Relaxed structures: CdCl2 on BiITe

In the stack, the two sheets are strained by up to about 3% to share a cell.

The stack (Bi3Cd4Cl8I3Te3), relaxed in r2SCAN+rVV10:
21
Lattice="7.6008 0 0 3.8004 6.5825 0 0 0 24.2771" pbc="T T F"
I 2.533 0.001 7.01
I 6.333 2.193 7.01
I 2.535 4.388 7.009
Bi 0 0 9.079
Bi 3.801 2.194 9.079
Bi 7.6 4.388 9.081
Te 8.863 2.198 10.778
Te 5.074 4.387 10.773
Te 8.865 6.579 10.781
Cl 2.215 1.262 14.363
Cl 6.014 1.271 14.359
Cl 4.103 4.559 14.369
Cl 7.91 4.557 14.354
Cd 0.309 0.17 15.828
Cd 4.109 0.17 15.826
Cd 2.209 3.461 15.827
Cd 6.01 3.461 15.827
Cl 4.111 2.365 17.288
Cl 7.912 2.365 17.288
Cl 6.011 5.655 17.288
Cl 9.811 5.657 17.288
